Relaxed surfaces of GaNb4S8 (F-43m)

Miller indices refer to the conventional cell with roughly a = 10.0 Å. A slab's termination, or an adsorbate's site, needn't be the most stable one. Unless it was free, the lattice is the bulk crystal's, which may come from another functional.

A (110) slab (3 Ga, 12 Nb and 24 S atoms), relaxed in RPBE:
39
Lattice="7.1919 0 0 0 10.1708 0 0 0 25.8119" pbc="T T F"
S 0 4.057 7.408
S 0 8.721 7.418
Nb 0 6.452 8.104
S 1.877 1.405 9.28
S 5.315 1.405 9.28
Ga 0 10.134 9.279
S 1.994 6.29 9.354
S 5.198 6.29 9.354
Nb 1.387 3.869 9.459
Nb 5.804 3.869 9.459
Nb 0 6.193 10.825
S 3.596 3.704 10.973
S 3.596 8.835 10.957
Nb 3.596 1.046 11.283
S 0 8.812 11.262
S 0 3.749 11.358
S 1.807 1.328 12.906
S 5.384 1.328 12.906
Ga 3.596 5.083 12.906
S 1.691 6.441 12.906
S 5.501 6.441 12.906
Nb 2.15 9.092 12.906
Nb 5.042 9.092 12.906
Nb 3.596 1.046 14.529
S 0 3.749 14.454
S 0 8.812 14.55
S 3.596 3.704 14.839
S 3.596 8.835 14.855
Nb 0 6.193 14.987
Nb 1.387 3.869 16.353
Nb 5.804 3.869 16.353
S 1.877 1.405 16.532
S 5.315 1.405 16.532
S 1.994 6.29 16.458
S 5.198 6.29 16.458
Ga 0 10.134 16.533
Nb 0 6.452 17.707
S 0 4.057 18.404
S 0 8.721 18.394

A (110) slab with H added as an adsorbate (3 Ga, 1 H, 12 Nb and 24 S atoms), relaxed in RPBE with the first 23 atoms held:
40
Lattice="7.1919 0 0 0 10.1708 0 0 0 25.8119" pbc="T T F"
S 0 4.057 6.158
S 0 8.721 6.168
Nb 0 6.452 6.854
S 1.877 1.405 8.03
S 5.315 1.405 8.03
Ga 0 10.134 8.029
S 1.994 6.29 8.104
S 5.198 6.29 8.104
Nb 1.387 3.869 8.209
Nb 5.804 3.869 8.209
Nb 0 6.193 9.575
S 3.596 3.704 9.723
S 3.596 8.835 9.707
Nb 3.596 1.046 10.033
S 0 8.812 10.012
S 0 3.749 10.108
S 1.807 1.328 11.656
S 5.384 1.328 11.656
Ga 3.596 5.083 11.656
S 1.691 6.441 11.656
S 5.501 6.441 11.656
Nb 2.15 9.092 11.656
Nb 5.042 9.092 11.656
Nb 3.61 1.022 13.267
S 0.079 3.764 13.254
S 0.001 8.817 13.305
S 3.643 3.692 13.618
S 3.596 8.814 13.6
Nb 7.145 6.198 13.731
Nb 1.469 3.745 15.143
Ga 7.134 0.085 15.157
Nb 5.854 4.015 15.155
S 1.954 6.179 15.187
S 5.212 6.428 15.2
S 1.93 1.284 15.343
S 5.286 1.442 15.269
Nb 7.174 6.152 16.478
S 7.085 8.701 17.125
S 0.087 3.786 17.159
H 1.188 8.931 17.454

A (110) slab with H added as an adsorbate (3 Ga, 1 H, 12 Nb and 24 S atoms), relaxed in RPBE with the first 23 atoms held:
40
Lattice="7.1919 0 0 0 10.1708 0 0 0 25.8119" pbc="T T F"
S 0 4.057 6.158
S 0 8.721 6.168
Nb 0 6.452 6.854
S 1.877 1.405 8.03
S 5.315 1.405 8.03
Ga 0 10.134 8.029
S 1.994 6.29 8.104
S 5.198 6.29 8.104
Nb 1.387 3.869 8.209
Nb 5.804 3.869 8.209
Nb 0 6.193 9.575
S 3.596 3.704 9.723
S 3.596 8.835 9.707
Nb 3.596 1.046 10.033
S 0 8.812 10.012
S 0 3.749 10.108
S 1.807 1.328 11.656
S 5.384 1.328 11.656
Ga 3.596 5.083 11.656
S 1.691 6.441 11.656
S 5.501 6.441 11.656
Nb 2.15 9.092 11.656
Nb 5.042 9.092 11.656
Nb 3.568 1.021 13.241
S 0.023 3.671 13.25
S 0.031 8.797 13.303
S 3.642 3.713 13.621
S 3.597 8.818 13.6
Nb 7.182 6.115 13.755
Nb 1.45 3.847 15.092
Nb 5.833 4.135 15.13
S 5.495 1.4 15.194
S 1.989 6.253 15.233
S 5.245 6.524 15.225
S 1.996 1.362 15.337
Ga 0.221 9.99 15.308
H 4.887 1.048 16.353
Nb 0.014 6.458 16.512
S 0.088 4.086 17.151
S 0.132 8.76 17.236
